Relaxed structures: amorphous Al52Ta18Ti17Si13 oxide

A learned potential made each cell by melting and quenching, and DFT then relaxed it at 0 K.

A cell of the glass, with its volume free (Al18O64Si5Ta6Ti6), relaxed in r2SCAN+rVV10:
99
Lattice="10.494 0 0 0 10.494 0 0 0 10.494" pbc="T T T"
Ta 9.399 3.441 0.036
Ti 8.027 6.517 0.005
O 7.618 4.546 0.191
Al 1.053 6.443 0.414
Ta 5.358 8.653 0.389
Al 7.935 0.423 0.482
O 9.632 10.303 0.537
Ta 5.813 3.814 0.555
O 10.075 5.253 0.739
Al 0.764 0.678 0.766
O 2.706 5.839 0.82
O 4.497 2.39 1.094
O 4.264 7.704 1.608
Al 10.071 8.769 1.627
O 2.195 1.259 1.723
O 6.428 9.123 1.791
O 8.108 6.806 1.884
O 0.356 7.218 1.936
O 7.382 1.001 2.021
Si 3.777 6.199 2.001
O 5.12 5.239 2.054
Si 3.367 2.275 2.216
O 9.276 2.939 2.159
O 0.858 9.93 2.187
O 6.656 3.495 2.451
Al 9.647 5.964 2.484
Si 7.813 2.351 2.714
O 2.81 3.619 2.788
O 8.94 8.99 2.917
Al 7.299 8.164 2.98
O 3.88 1.23 3.427
Al 6.478 5.208 3.415
O 3.001 6.163 3.435
Ta 2.266 10.393 3.437
O 0.324 5.096 3.516
O 8.389 5.072 3.631
O 6.288 6.94 3.779
O 2.844 8.74 3.846
Al 1.956 4.559 3.98
O 8.113 2.332 4.311
Ti 9.61 3.755 4.272
O 7.278 8.947 4.678
Al 9.007 9.145 4.666
O 0.847 3.178 4.799
Al 3.165 7.284 4.837
O 1.603 0.648 4.938
O 5.561 4.751 4.868
Al 4.455 1.318 5.143
O 9.9 7.769 5.2
O 2.941 4.753 5.434
O 4.441 10.157 5.413
O 9.538 0.017 5.525
Al 6.371 7.692 5.534
O 5.725 2.352 5.609
O 4.591 7.598 5.844
O 3.322 2.323 6.028
O 8.96 3.7 6.04
O 1.875 7.154 5.96
Al 1.51 2.15 6.076
Al 7.4 2.648 6.054
Ta 4.479 4.047 6.176
O 7.481 6.464 6.171
Si 0.355 7.257 6.367
O 10.34 5.729 6.825
Ti 4.507 9.268 6.928
Si 9.376 0.514 7.011
O 7.884 1.26 7.097
O 6.789 3.989 7.227
Ta 8.239 5.212 7.207
O 6.391 8.821 7.191
O 0.327 1.197 7.362
O 1.486 3.216 7.622
O 4.11 5.161 7.693
O 0.198 8.149 7.743
O 2.943 9.465 7.76
O 5.282 0.431 7.946
Al 0.671 4.684 8.014
Al 6.999 10.253 8.073
O 8.919 9.986 8.238
O 9.655 4.034 8.744
O 8.398 6.272 8.736
Al 1.368 1.776 8.804
O 3.116 1.841 9.089
O 1.551 5.67 9.174
Ti 3.484 5.907 9.231
Ti 10.309 8.987 9.263
O 3.911 7.675 9.394
Ti 4.672 1.207 9.495
Al 2.674 9.138 9.458
O 1.278 0.005 9.614
O 5.905 2.58 9.625
O 6.737 10.145 9.9
O 4.821 5.009 10.089
O 8.336 1.976 10.227
O 6.436 7.273 10.196
O 1.343 8.152 10.206
O 0.534 2.303 10.368
O 9.317 7.988 10.436
O 3.999 10.033 10.402

A cell of the glass, with its volume free (Al19O66Si4Ta7Ti6), relaxed in r2SCAN+rVV10:
102
Lattice="10.8746 0 0 0 10.8746 0 0 0 10.8746" pbc="T T T"
Al 5.431 2.174 0.009
O 7.189 2.042 0.062
O 9.326 9.647 0.063
O 10.348 1.5 0.154
O 5.311 5.339 0.22
O 8.199 7.397 0.323
Ta 8.46 0.512 0.365
Ti 4.884 7.171 0.444
O 6.946 10.263 0.521
Ta 9.918 7.828 0.864
O 3.099 9.762 1.099
Al 2.841 3.369 1.172
Al 3.363 0.605 1.298
O 4.649 3.084 1.347
O 3.183 7.382 1.324
O 2.024 1.789 1.451
O 10.137 5.963 1.457
Al 0.053 1.736 1.824
Al 5.572 4.507 1.904
O 5.825 7.475 1.898
O 7.302 4.324 2.014
O 2.276 4.679 2.14
O 9.26 0.602 2.178
O 4.658 0.707 2.512
O 10.211 3.275 2.484
O 9.916 8.703 2.49
Ta 8.927 5.07 2.577
Ta 3.218 8.638 2.821
O 4.614 5.112 3.242
O 8.156 6.646 3.191
Al 9.099 10.073 3.244
O 2.002 9.928 3.318
Al 6.796 7.836 3.358
O 7.377 9.593 3.504
O 0.56 1.372 3.578
O 4.812 9.12 3.608
Ti 2.878 5.316 3.658
Ta 5.735 0.059 3.872
O 2.58 7.243 4.018
O 6.928 1.424 4.289
O 9.537 4.666 4.406
Ta 10.709 2.947 4.462
O 1.371 4.278 4.465
O 10.217 10.172 4.61
Al 1.095 10.75 4.56
O 6.239 7.353 4.899
O 0.003 7.085 5.17
O 9.254 2.205 5.268
O 4.782 0.371 5.42
Al 10.52 8.722 5.551
Al 9.831 5.811 5.687
O 2.033 0.715 5.753
O 1.355 9.16 5.768
Al 7.701 1.721 5.864
O 3.639 3.195 5.903
O 2.931 5.622 5.868
Al 3.611 1.449 6.12
Si 6.606 6.434 6.133
O 0.743 2.695 6.24
Al 1.827 4.114 6.196
O 5.78 5.083 6.173
Ta 2.212 7.479 6.164
O 8.278 6.31 6.334
O 7.924 0.124 6.572
Al 4.225 4.67 6.894
O 0.051 5.097 6.887
O 3.795 8.043 6.861
O 9.437 8.765 6.877
O 7.138 2.623 7.246
Al 1.308 1.355 7.343
O 6.532 7.413 7.498
O 3.137 1.243 7.83
O 2.556 4.212 7.828
O 1.316 7.093 7.784
Al 8.392 7.588 7.798
Ti 8.968 10.406 7.811
O 10.686 0.51 7.883
Si 0.148 6 8.283
Ti 4.953 8.202 8.398
O 4.665 5.546 8.459
O 4.913 9.943 8.502
O 9.656 6.717 8.661
O 8.005 9.06 8.792
O 1.06 2.412 8.907
Ti 7.634 3.05 8.914
O 9.364 3.211 8.915
Al 3.669 0.174 9.086
Si 1.788 3.858 9.2
O 7.192 4.852 9.221
O 8.634 0.79 9.273
Al 10.299 1.752 9.254
O 5.385 3.173 9.456
Si 5.599 4.79 9.505
O 0.713 5.056 9.459
O 2.245 10.109 9.523
O 3.617 7.693 9.704
O 5.962 7.993 10.081
O 2.786 3.773 10.408
Al 7.507 8.836 10.473
O 4.216 0.93 10.62
Ti 2.323 8.677 10.554
O 0.681 7.973 10.774

A cell of the glass, with its volume free (Al18O64Si5Ta6Ti6), relaxed in r2SCAN+rVV10:
99
Lattice="10.3095 0 0 0 10.3095 0 0 0 10.3095" pbc="T T T"
Al 10.099 4.266 0.073
O 0.465 8.387 0.243
O 5.395 6.178 0.396
O 7.843 9.686 0.358
O 0.472 5.709 0.922
O 2.781 7.5 0.853
Si 1.826 8.864 1.009
O 5.167 3.226 1.083
Al 9.521 7.089 1.084
O 0.419 2.997 1.225
O 3.111 4.649 1.234
O 6.264 0.858 1.459
Ta 4.914 7.914 1.484
Al 2.085 6.047 1.608
O 9.442 0.661 1.671
Ta 2.294 2.919 1.67
Al 4.958 4.956 1.687
O 6.594 8.243 2.045
O 8.241 3.362 2.127
O 9.185 8.405 2.236
O 3.135 1.378 2.289
Ta 7.751 9.881 2.346
Ti 6.497 2.601 2.37
O 8.563 6.196 2.424
O 1.466 9.109 2.547
O 4.041 9.204 2.529
O 4.317 6.394 2.655
Ti 9.486 2.113 2.807
O 6.241 4.548 2.807
O 1.886 3.576 3.338
O 1.835 6.326 3.331
O 7.89 1.284 3.435
Al 7.946 4.772 3.397
Ta 4.364 0.516 3.563
Si 8.725 7.418 3.636
O 6.075 9.994 3.738
O 5.368 2.234 3.8
O 9.723 4.363 4.02
Al 1.131 8.315 4.102
O 8.082 8.893 4.125
Al 3.497 6.681 4.284
O 0.038 1.645 4.38
Al 1.197 4.89 4.375
O 10.108 7.252 4.441
O 7.685 6.341 4.632
O 7.494 3.627 4.928
O 5.062 7.263 4.936
O 3.413 0.249 5.079
O 3.045 5.145 5.109
O 2.586 8.006 5.129
Al 7.08 9.922 5.22
O 0.79 9.612 5.375
Al 6.097 2.674 5.63
Al 9.148 4.047 5.702
O 6.051 0.882 5.962
Ti 10.215 0.874 5.997
Ta 6.386 6.699 6.019
O 4.381 2.917 6.126
O 0.61 4.62 6.114
O 8.585 0.018 6.199
Si 3.83 4.394 6.354
O 6.771 8.54 6.376
Ti 2.406 9.521 6.359
O 5.229 5.238 6.469
O 9.408 2.529 6.727
O 8.454 4.898 7.135
O 1.502 0.925 7.165
O 6.718 2.762 7.444
O 8.921 7.543 7.442
Al 5.486 0.633 7.609
O 2.738 4.435 7.563
Al 8.112 9.174 7.557
Si 1.163 4.792 7.666
O 3.944 9.969 7.684
O 1.88 8.686 8.021
Ta 8.329 3.085 8.238
O 0.833 6.269 8.223
O 6.564 6.463 8.241
O 6.781 10.012 8.378
Al 8.302 6.081 8.477
O 4.057 7.024 8.564
Ti 0.09 7.932 8.622
O 9.521 9.65 8.582
O 0.44 3.805 8.769
Al 3.592 8.68 8.936
Ti 2.073 0.959 9.019
O 4.946 4.406 8.972
Si 5.189 5.989 9.047
O 5.239 1.382 9.231
O 8.454 1.776 9.533
O 8.458 4.535 9.644
Al 4.595 2.91 9.743
O 8.94 7.054 9.777
O 0.634 0.999 9.859
O 2.864 2.444 9.949
Al 6.265 0.062 10.066
Al 9.298 0.309 10.112
O 5.037 8.962 10.156
O 2.652 9.802 10.223

A cell of the glass, with its volume free (Al18O64Si5Ta6Ti6), relaxed in r2SCAN+rVV10:
99
Lattice="10.4277 0 0 0 10.4277 0 0 0 10.4277" pbc="T T T"
O 4.592 6.672 0.212
O 1.195 3.476 0.255
Si 5.958 5.903 0.364
Al 9.763 10.402 0.363
O 8.396 2.724 0.652
O 7.183 6.927 0.802
Ti 6.839 9.033 0.827
Si 2.337 2.468 0.905
Ta 1.188 7.662 0.868
O 0.599 9.444 1.089
O 6.517 0.505 1.206
O 6.276 4.526 1.197
O 9.657 7.099 1.322
O 3.809 0.221 1.389
O 1.689 6 1.6
O 3.483 3.226 1.721
O 1.451 1.433 1.78
Al 7.84 1.577 1.826
O 9.222 0.562 1.931
O 5.32 8.644 2.049
O 2.638 8.365 2.342
Si 3.895 9.377 2.366
Al 8.281 7.028 2.465
O 7.624 8.746 2.457
Al 6.702 4.227 2.888
Ti 0.436 0.404 3.031
O 7.21 2.531 3.159
O 7.991 5.379 3.162
Si 1.443 5.611 3.167
O 0.446 4.38 3.32
Al 3.798 3.387 3.431
O 2.918 5.125 3.725
O 5.672 6.894 3.74
O 4.781 1.869 3.852
O 5.246 4.409 3.863
O 0.948 6.967 3.905
O 10.264 9.211 3.923
O 4.464 9.797 3.885
Ta 6.168 8.68 4.001
O 10.258 1.642 4.093
O 2.065 10.239 4.087
O 2.463 2.53 4.264
Al 4.325 5.971 4.343
O 8.116 7.496 4.344
Al 0.796 3.062 4.389
Al 1.871 8.442 4.414
Al 3.377 0.946 4.505
Al 6.379 1.65 4.498
O 7.12 10.407 4.592
O 3.356 7.606 5.038
Ti 8.286 5.616 5.131
O 8.518 3.804 5.344
Ti 9.691 8.145 5.265
O 9.668 6.314 5.933
O 5.624 8.425 5.889
O 0.533 3.616 6.025
O 4.397 5.863 6.136
O 3.795 1.188 6.169
O 6.941 1.825 6.173
O 1.009 8.471 6.153
Al 7.94 0.285 6.254
O 7.035 5.531 6.521
Si 4.294 7.629 6.481
O 8.687 9.09 6.461
O 9.51 1.254 6.758
Ti 9.174 3.087 6.85
Al 1.284 4.468 7.351
Ta 5.585 5.123 7.504
O 1.563 6.187 7.5
O 3.259 8.465 7.548
O 5.279 3.263 7.552
O 2.805 3.747 7.714
O 1.776 1.031 7.84
Ta 3.379 1.949 7.774
O 7.45 0.154 8
Al 6.519 1.83 7.987
O 4.999 7.01 8.041
Ta 1.382 7.944 7.998
Al 0.137 0.669 8.073
O 7.901 3.066 8.326
O 10.356 3.781 8.294
O 4.909 0.835 8.417
Al 8.419 9.055 8.363
O 10.345 9.377 8.442
O 8.204 7.388 8.721
O 6.294 5.14 9.342
Al 4.235 7.921 9.4
O 0.344 7.094 9.591
O 10.097 1.311 9.66
O 2.484 8.135 9.815
O 6.093 2.342 9.903
O 3.232 1.87 10.007
Al 7.312 3.714 10.031
Al 9.034 6.625 10.036
O 5.301 9.302 9.981
Ti 9.971 3.292 10.054
O 8.841 4.866 10.134
O 8.351 9.476 10.238
Ta 4.96 0.853 10.369

A cell of the glass, with its volume free (Al19O66Si4Ta7Ti6), relaxed in r2SCAN+rVV10:
102
Lattice="10.7706 0 0 0 10.7706 0 0 0 10.7706" pbc="T T T"
O 4.667 9.341 0.231
O 5.948 0.993 0.373
Ti 4.674 2.58 0.363
Al 0.178 5.013 0.435
Al 7.762 5.963 0.409
Si 6.048 10.155 0.369
O 9.597 9.724 0.665
O 0.555 3.299 0.756
O 9.239 5.136 1.16
O 3.073 1.931 1.409
O 1.254 5.894 1.492
O 6.856 9.617 1.651
O 5.577 3.473 1.767
O 6.787 6.446 1.89
O 9.342 1.432 2.041
Al 10.675 2.529 2.237
O 4.12 5.819 2.299
Ta 8.868 10.476 2.437
Al 6.878 8.062 2.505
Ti 5.71 4.929 2.743
Ta 2.418 6.486 2.843
O 8.585 8.302 2.824
Si 2.669 1.391 2.89
Al 9.133 5.028 2.946
O 2.671 10.533 2.92
O 1.054 8.007 3.119
O 1.227 1.973 3.172
O 10.403 9.988 3.374
O 10.068 3.645 3.477
O 7.545 4.741 3.574
O 3.376 8.062 3.6
O 3.854 1.886 3.905
O 9.906 6.24 3.913
O 7.698 10.613 3.92
Ta 10.052 8.066 4.035
O 6.042 8.373 3.992
Ti 1.952 9.426 4.148
O 2.123 5.546 4.379
O 5.34 4.45 4.525
Al 4.51 8.195 4.994
O 1.332 0.244 5.129
Al 7.158 9.386 5.109
Al 10.042 3.281 5.209
Al 7.091 4.439 5.256
Ta 4.629 2.638 5.434
O 8.742 8.528 5.534
O 0.452 8.572 5.54
O 9.439 1.697 5.619
O 6.656 2.675 5.612
O 3.192 9.263 5.701
O 8.869 4.379 5.945
O 4.169 6.697 5.933
Al 2.911 5.438 5.965
O 3.423 3.793 6.145
O 0.744 3.043 6.213
Al 7.826 1.458 6.276
O 5.826 8.59 6.295
O 7.128 10.614 6.448
Ti 0.644 1.065 6.455
O 6.94 5.804 6.519
O 4.339 1.37 6.733
O 10.224 10.601 7.117
O 1.646 5.489 7.205
Al 5.497 6.657 7.155
Ta 10.028 8.772 7.182
Al 8.544 5.524 7.287
Al 2.416 9.377 7.278
O 9.865 6.703 7.471
O 2.06 0.332 7.625
O 1.266 8.161 7.795
O 7.739 2.027 7.963
Ti 0.895 3.825 7.982
O 4.602 5.357 8.047
Ta 6.434 9.441 8
O 8.239 8.836 8.06
Al 0.719 6.557 8.232
Al 3.796 0.692 8.305
O 10.246 2.786 8.537
O 5.814 7.736 8.548
O 5.624 0.343 8.634
O 3.634 9.42 8.606
O 8.407 4.595 8.748
O 2.068 2.934 8.812
Si 8.694 3.011 8.94
O 10.321 9.056 9.211
Al 6.66 1.669 9.495
O 0.5 5.335 9.482
O 5.507 3.02 9.606
O 3.511 1.32 9.921
Ta 4.534 5.405 9.873
Al 8.735 8.872 10.025
O 7.162 9.799 9.966
O 3.607 7.083 10.122
Si 3.431 8.716 10.129
O 8.129 2.368 10.291
O 6.257 5.448 10.441
O 8.475 7.266 10.423
O 0.832 0.758 10.566
Ti 1.906 2.115 10.558
Al 0.428 9.826 10.559
O 3.491 4.072 10.731
O 1.978 9.033 10.72

A cell of the glass, with its volume free (Al18O64Si5Ta6Ti6), relaxed in r2SCAN+rVV10:
99
Lattice="10.5756 0 0 0 10.5756 0 0 0 10.5756" pbc="T T T"
O 1.23 5.649 0.021
Al 0.461 1.947 0.129
O 1.656 8.395 0.174
Al 3.526 3.127 0.271
Al 5.804 4.552 0.428
O 9.023 4.913 0.457
O 4.034 4.751 0.849
O 3.763 9.973 0.775
O 7.024 3.216 0.92
Si 1.281 6.943 0.911
O 1.068 0.431 1.077
O 7.795 7.974 1.192
Si 9.337 8.426 1.229
O 3.882 1.94 1.443
O 9.87 2.366 1.406
O 10.388 7.247 1.549
O 6.03 5.662 1.826
Ta 8.726 3.684 1.858
Si 3.947 0.467 2.019
O 2.515 6.887 1.959
O 9.686 9.622 2.292
Ta 4.027 5.837 2.456
Ti 6.641 7.302 2.496
O 5.375 0.156 2.746
O 2.381 4.459 2.83
Al 0.995 10.474 2.796
O 4.895 7.526 2.921
O 2.794 0.314 3.219
O 9.807 4.699 3.207
O 7.858 3.336 3.603
O 7.813 6.367 3.593
O 7.304 8.87 3.793
O 1.481 9.034 3.817
Al 8.997 10.094 3.859
Ta 1.062 4.741 4.043
O 4.64 4.974 4.029
O 10.511 0.623 4.098
O 0.8 6.6 4.139
O 7.853 0.735 4.271
Ti 6.115 10.366 4.345
Al 8.329 4.902 4.504
Al 2.844 9.85 4.837
Al 8.057 7.587 4.924
O 0.53 3.253 5.049
O 9.451 8.742 4.976
O 4.572 9.423 4.966
Al 7.426 2.381 5.114
O 5.853 1.504 5.22
Ti 0.591 8.054 5.161
O 3.639 2.87 5.402
Si 3.946 4.402 5.376
Al 10.438 1.735 5.477
O 2.462 5.136 5.452
O 7.178 4.216 5.734
O 9.16 6.165 5.653
O 6.552 7.042 5.7
O 3.633 7.377 6.113
O 3.07 0.522 6.22
Al 4.431 1.625 6.248
O 1.638 9.177 6.225
O 8.869 2.125 6.283
Ti 5.239 8.145 6.497
O 6.504 9.633 6.511
O 4.704 4.914 6.699
Al 6.41 5.539 6.78
O 0.759 6.701 6.77
O 0.418 1.08 7.041
Ta 2.553 6.219 7.266
Si 9.594 6.374 7.289
Al 1.797 10.556 7.307
O 9.381 7.942 7.656
O 5.323 1.364 7.754
O 8.013 5.69 7.761
O 5.587 6.856 7.868
O 8.339 0.095 8.189
Ti 9.413 1.666 8.168
O 2.248 4.616 8.162
Ta 6.24 10.409 8.326
O 4.627 9.308 8.367
O 10.168 5.397 8.509
O 2.818 7.317 8.751
Al 8.747 9.031 8.803
O 7.812 2.826 8.874
O 2.081 10.073 8.966
O 7.113 8.614 9.169
O 10.194 3.164 9.281
Ti 8.544 4.573 9.256
Al 1.002 4.415 9.386
O 10.423 0.755 9.514
Al 6.238 7.115 9.452
O 5.059 3.222 9.908
O 6.782 5.471 9.861
Ta 3.531 8.722 9.907
Al 6.517 2.276 10.008
O 6.456 0.57 10.063
Al 0.794 9.934 10.225
O 9.735 9.015 10.295
O 1.849 3.003 10.353
O 4.892 7.582 10.509
